Relaxed structures: P63/mmc Zr(0001) on Fm-3m Li2O(111)

7 cells of Zr(0001) on 7 of Li2O(111), with [4-510] along [2-31]; the film is strained by −0.3% and −0.3% in the plane and +0.2% along its normal. The learned potential PET-MAD placed the film on the substrate, for up to three pairs of terminations. DFT then relaxed up to 6 Å on each side of the interface, with the rest of the substrate held and the rest of the film rigid, and the same atoms of each slab alone.

The interface (Li98O49Zr35), relaxed in r2SCAN+rVV10:
182
Lattice="-1.6139 8.3859 0 -6.4555 -5.5906 0 0 0 44.8" pbc="T T F"
Li -6.454 -3.729 7.287
Li -4.84 -0.934 7.287
Li -1.612 -0.934 7.287
Li -6.454 1.861 7.287
Li -3.226 1.861 7.287
Li -4.84 4.656 7.287
Li -1.612 4.656 7.287
O -4.839 -2.797 7.915
O -6.453 -0.001 7.915
O -3.225 -0.001 7.915
O -8.067 2.794 7.915
O -4.839 2.794 7.915
O -1.611 2.794 7.915
O -3.225 5.589 7.915
Li -6.451 -1.863 8.573
Li -3.223 -1.863 8.573
Li -4.837 0.932 8.573
Li -1.61 0.932 8.573
Li -6.451 3.727 8.573
Li -3.223 3.727 8.573
Li -1.61 6.522 8.573
Li -4.841 -2.798 9.885
Li -6.455 -0.002 9.885
Li -3.227 -0.002 9.885
Li -4.841 2.793 9.885
Li -1.613 2.793 9.885
Li -3.227 5.588 9.885
Li -1.613 8.383 9.885
O -6.451 -1.864 10.542
O -3.223 -1.864 10.542
O -4.837 0.931 10.542
O -1.609 0.931 10.542
O -6.451 3.726 10.542
O -3.223 3.726 10.542
O -1.609 6.522 10.542
Li -6.454 -3.729 11.189
Li -4.84 -0.934 11.189
Li -1.613 -0.934 11.189
Li -6.454 1.862 11.189
Li -3.227 1.862 11.189
Li -4.84 4.657 11.189
Li -1.613 4.657 11.189
Li -6.455 -1.863 12.494
Li -3.228 -1.863 12.494
Li -4.842 0.932 12.494
Li -1.614 0.932 12.494
Li -6.455 3.727 12.494
Li -3.228 3.727 12.494
Li -1.614 6.522 12.494
O -6.455 -3.727 13.153
O -4.842 -0.932 13.153
O -1.614 -0.932 13.153
O -6.455 1.863 13.153
O -3.228 1.863 13.153
O -4.842 4.659 13.153
O -1.614 4.659 13.153
Li -4.842 -2.795 13.812
Li -6.455 0 13.812
Li -3.228 0 13.812
Li 0 0 13.812
Li -4.842 2.795 13.812
Li -1.614 2.795 13.812
Li -3.228 5.591 13.812
Li -6.455 -3.727 15.13
Li -4.842 -0.932 15.13
Li -1.614 -0.932 15.13
Li -6.455 1.863 15.13
Li -3.228 1.863 15.13
Li -4.842 4.659 15.13
Li -1.614 4.659 15.13
O -4.842 -2.795 15.789
O -6.455 0 15.789
O -3.228 0 15.789
O 0 0 15.789
O -4.842 2.795 15.789
O -1.614 2.795 15.789
O -3.228 5.591 15.789
Li -6.455 -1.863 16.447
Li -3.228 -1.863 16.447
Li -4.842 0.932 16.447
Li -1.614 0.932 16.447
Li -6.455 3.727 16.447
Li -3.228 3.727 16.447
Li -1.614 6.522 16.447
Li -4.842 -2.795 17.765
Li -6.455 0 17.765
Li -3.228 0 17.765
Li 0 0 17.765
Li -4.842 2.795 17.765
Li -1.614 2.795 17.765
Li -3.228 5.591 17.765
O -6.455 -1.863 18.424
O -3.228 -1.863 18.424
O -4.842 0.932 18.424
O -1.614 0.932 18.424
O -6.455 3.727 18.424
O -3.228 3.727 18.424
O -1.614 6.522 18.424
Li -6.455 -3.727 19.083
Li -4.842 -0.932 19.083
Li -1.614 -0.932 19.083
Li -6.455 1.863 19.083
Li -3.228 1.863 19.083
Li -4.842 4.659 19.083
Li -1.614 4.659 19.083
Li -6.501 -1.846 20.392
Li -3.19 -1.834 20.391
Li -4.838 0.933 20.406
Li -1.617 0.934 20.406
Li -6.449 3.679 20.392
Li -3.227 3.722 20.406
Li -1.615 6.523 20.393
O -1.606 -0.922 21.028
O -6.451 1.852 21.028
O -3.228 1.863 21.041
O -1.627 4.659 21.029
O -6.429 -3.712 21.079
O -4.843 -0.962 21.076
O -4.868 4.674 21.077
Li -4.842 -2.795 21.484
Li -6.464 -0.014 21.711
Li -3.222 0.003 21.73
Li -8.055 2.799 21.715
Li -4.841 2.789 21.731
Li -1.618 2.794 21.735
Li -3.237 5.601 21.712
Li -1.581 -0.932 23.011
Li -6.47 1.832 23.011
Li -1.634 4.686 23.011
Li -6.534 -3.781 23.142
Li -4.85 -0.825 23.126
Li -3.231 1.861 23.067
Li -4.753 4.612 23.13
O -6.474 -0.016 23.644
O -3.236 5.611 23.647
O -3.229 -0.012 23.652
O -8.049 2.788 23.65
O -4.85 2.799 23.655
O -1.606 2.798 23.66
Li -1.664 0.858 24.445
Li -3.146 3.721 24.448
Li -1.614 6.521 24.445
Li -6.665 -1.76 24.538
Li -3.042 -1.732 24.533
Li -4.882 1.007 24.458
Li -6.433 3.487 24.544
O -4.848 -2.799 24.696
Zr -4.843 -2.794 26.7
Zr -7.353 -0.796 27.592
Zr -4.292 0.33 27.576
Zr -1.372 1.744 27.556
Zr -6.981 2.421 27.606
Zr -4.061 3.541 27.553
Zr -3.474 6.713 27.587
Zr -5.953 -4.153 29.901
Zr -5.473 -1.122 29.911
Zr -4.694 5.32 29.901
Zr -2.451 0.158 29.968
Zr -5.079 2.084 29.997
Zr -2.125 3.387 29.994
Zr -1.604 6.528 30.007
Zr -4.849 -2.783 32.575
Zr -1.852 -1.585 32.575
Zr -4.388 0.412 32.575
Zr -1.391 1.61 32.575
Zr -6.924 2.409 32.575
Zr -3.927 3.607 32.575
Zr -0.929 4.805 32.575
Zr -6.002 -4.249 35.183
Zr -5.541 -1.054 35.183
Zr -2.544 0.144 35.183
Zr -5.08 2.14 35.183
Zr -2.083 3.338 35.183
Zr -4.619 5.335 35.183
Zr -1.622 6.533 35.183
Zr -4.847 -2.789 37.615
Zr -1.85 -1.591 37.615
Zr -4.386 0.405 37.615
Zr -1.389 1.603 37.615
Zr -6.922 2.402 37.615
Zr -3.925 3.6 37.615
Zr -0.928 4.798 37.615

The strained slab of P63/mmc Zr(0001) alone (Zr35), relaxed in r2SCAN+rVV10:
35
Lattice="-1.6139 8.3859 0 -6.4555 -5.5906 0 0 0 24" pbc="T T F"
Zr -4.896 -2.819 6.951
Zr -1.9 -1.621 6.95
Zr -4.435 0.378 6.95
Zr -1.437 1.576 6.951
Zr -6.971 2.373 6.952
Zr -3.974 3.571 6.951
Zr -0.977 4.768 6.951
Zr -5.984 -4.26 9.367
Zr -5.523 -1.065 9.367
Zr -2.526 0.133 9.365
Zr -5.062 2.129 9.367
Zr -2.065 3.328 9.367
Zr -4.602 5.324 9.366
Zr -1.604 6.522 9.367
Zr -4.844 -2.782 12.002
Zr -1.847 -1.584 12.002
Zr -4.383 0.412 12.002
Zr -1.386 1.61 12.002
Zr -6.919 2.409 12.002
Zr -3.922 3.607 12.002
Zr -0.925 4.805 12.002
Zr -5.997 -4.248 14.61
Zr -5.536 -1.054 14.61
Zr -2.539 0.144 14.61
Zr -5.075 2.141 14.61
Zr -2.078 3.339 14.61
Zr -4.614 5.335 14.61
Zr -1.617 6.533 14.61
Zr -4.843 -2.789 17.042
Zr -1.845 -1.591 17.042
Zr -4.382 0.406 17.042
Zr -1.384 1.604 17.042
Zr -6.918 2.402 17.042
Zr -3.92 3.6 17.042
Zr -0.923 4.798 17.042
